Relaxed structures: Pm-3m HoRh(110) on P42/mnm ZnF2(110)

4 cells of HoRh(110) on 3 of ZnF2(110), with [001] along [1-10]; the film is strained by −1.6% and −1.9% in the plane and +1.9% along its normal. The learned potential PET-MAD placed the film on the substrate, for up to three pairs of terminations. DFT then relaxed up to 6 Å on each side of the interface, with the rest of the substrate held and the rest of the film rigid, and the same atoms of each slab alone.

The interface (72 F, 20 Ho, 20 Rh and 36 Zn atoms), relaxed in r2SCAN+rVV10:
148
Lattice="0 6.6227 0 -9.3961 0 0 0 0 44.8" pbc="T T F"
F -9.395 6.622 7.005
F -6.263 6.622 7.005
F -3.131 6.622 7.005
Zn -7.828 0.003 8.142
Zn -4.696 0.003 8.142
Zn -1.564 0.003 8.142
F -7.826 2.089 8.161
F -4.694 2.089 8.161
F -1.562 2.089 8.161
F -7.828 4.542 8.173
F -4.696 4.542 8.173
F -1.564 4.542 8.173
Zn -9.392 3.315 8.376
Zn -6.26 3.315 8.376
Zn -3.128 3.315 8.376
F -6.264 0.009 9.577
F -3.132 0.009 9.577
F 0 0.009 9.577
F -6.263 3.308 10.341
F -3.131 3.308 10.341
F 0.001 3.308 10.341
Zn -9.395 -0.001 11.573
Zn -6.263 -0.001 11.573
Zn -3.131 -0.001 11.573
F -7.828 1.308 11.621
F -4.696 1.308 11.621
F -1.564 1.308 11.621
F -7.828 5.313 11.618
F -4.696 5.313 11.618
F -1.564 5.313 11.618
Zn -7.829 3.31 11.654
Zn -4.697 3.31 11.654
Zn -1.565 3.31 11.654
F -6.264 3.311 12.92
F -3.132 3.311 12.92
F 0 3.311 12.92
F -6.264 0 13.619
F -3.132 0 13.619
F 0 0 13.619
Zn -7.83 0 14.925
Zn -4.698 0 14.925
Zn -1.566 0 14.925
F -7.83 2.005 14.925
F -4.698 2.005 14.925
F -1.566 2.005 14.925
Zn -6.264 3.311 14.925
Zn -3.132 3.311 14.925
Zn 0 3.311 14.925
F -7.83 4.617 14.925
F -4.698 4.617 14.925
F -1.566 4.617 14.925
F -6.264 0 16.231
F -3.132 0 16.231
F 0 0 16.231
F -6.264 3.311 16.931
F -3.132 3.311 16.931
F 0 3.311 16.931
Zn -6.264 0 18.237
Zn -3.132 0 18.237
Zn 0 0 18.237
F -7.83 1.306 18.237
F -4.698 1.306 18.237
F -1.566 1.306 18.237
Zn -7.83 3.311 18.237
Zn -4.698 3.311 18.237
Zn -1.566 3.311 18.237
F -7.83 5.317 18.237
F -4.698 5.317 18.237
F -1.566 5.317 18.237
F -6.264 3.311 19.543
F -3.132 3.311 19.543
F 0 3.311 19.543
F -6.264 0 20.242
F -3.132 0 20.242
F 0 0 20.242
Zn -7.889 -0.001 21.549
F -7.837 2.014 21.543
Zn -6.279 3.311 21.504
Zn -3.135 3.311 21.511
Zn -0.004 3.311 21.497
F -7.837 4.608 21.543
Zn -4.647 -0.001 21.567
F -4.711 2.025 21.592
F -1.567 2.019 21.579
F -4.712 4.596 21.592
F -1.567 4.603 21.578
Zn -1.551 -0.001 21.727
F -6.31 6.622 22.83
F -3.145 0 22.866
F -9.349 6.621 22.946
F -9.38 3.312 23.512
F -6.369 3.311 23.529
F -3.106 3.311 23.559
F -4.709 1.379 24.703
Zn -4.725 3.31 24.676
Zn -1.56 3.31 24.709
F -4.708 5.241 24.704
Zn -6.191 6.621 24.749
Zn -7.881 3.31 24.791
F -7.537 1.378 25.327
F -1.721 1.369 25.339
F -7.537 5.242 25.328
F -1.718 5.251 25.341
Zn -3.54 0 25.758
Zn -0.047 6.621 25.86
F -0.068 3.308 26.043
F -6.17 3.31 26.166
F -2.888 3.311 26.447
Ho -6.724 1.649 27.726
Ho -6.725 4.972 27.725
Ho -1.955 1.649 27.755
Ho -1.956 4.973 27.756
Rh -4.399 6.622 28.076
Rh -8.995 -0.001 28.235
Rh -8.909 3.311 28.312
Rh -4.478 3.311 28.361
Rh -6.695 -0.001 30.34
Rh -1.995 0 30.323
Rh -1.992 3.311 30.291
Ho -4.34 1.645 30.377
Ho -9.046 1.662 30.419
Rh -6.696 3.311 30.359
Ho -9.046 4.96 30.419
Ho -4.34 4.977 30.378
Rh -9.04 0 32.785
Rh -4.342 0 32.785
Ho -6.691 1.655 32.785
Ho -1.993 1.655 32.785
Rh -9.04 3.311 32.785
Rh -4.342 3.311 32.785
Ho -6.691 4.967 32.785
Ho -1.993 4.967 32.785
Ho -9.04 1.655 35.237
Ho -4.342 1.655 35.237
Ho -9.04 4.966 35.237
Ho -4.342 4.966 35.237
Rh -6.692 0 35.324
Rh -1.994 0 35.324
Rh -6.692 3.311 35.324
Rh -1.994 3.311 35.324
Rh -9.041 0 37.496
Rh -4.343 0 37.496
Rh -9.041 3.312 37.496
Rh -4.343 3.312 37.496
Ho -6.689 1.657 37.783
Ho -1.991 1.657 37.783
Ho -6.689 4.968 37.783
Ho -1.991 4.968 37.783

The strained slab of Pm-3m HoRh(110) alone (20 Ho and 20 Rh atoms), relaxed in r2SCAN+rVV10:
40
Lattice="0 6.6227 0 -9.3961 0 0 0 0 23.04" pbc="T T F"
Ho -6.699 1.658 6.601
Ho -2.001 1.658 6.601
Ho -6.699 4.969 6.601
Ho -2.001 4.969 6.601
Rh -9.049 0.002 6.889
Rh -4.351 0.002 6.889
Rh -9.049 3.313 6.889
Rh -4.351 3.313 6.889
Rh -6.699 0.002 9.054
Rh -2.001 0.002 9.054
Ho -9.048 1.657 9.1
Ho -4.35 1.657 9.1
Rh -6.699 3.313 9.054
Rh -2.001 3.313 9.054
Ho -9.048 4.969 9.1
Ho -4.35 4.969 9.1
Rh -9.048 0.002 11.518
Rh -4.35 0.002 11.518
Ho -6.699 1.658 11.518
Ho -2.001 1.658 11.518
Rh -9.048 3.313 11.518
Rh -4.35 3.313 11.518
Ho -6.699 4.969 11.518
Ho -2.001 4.969 11.518
Ho -9.047 1.657 13.97
Ho -4.349 1.657 13.97
Ho -9.047 4.969 13.97
Ho -4.349 4.969 13.97
Rh -6.7 0.002 14.057
Rh -2.002 0.002 14.057
Rh -6.7 3.313 14.057
Rh -2.002 3.313 14.057
Rh -9.049 0.003 16.23
Rh -4.351 0.003 16.23
Rh -9.049 3.314 16.23
Rh -4.351 3.314 16.23
Ho -6.697 1.659 16.517
Ho -1.999 1.659 16.517
Ho -6.697 4.971 16.517
Ho -1.999 4.971 16.517
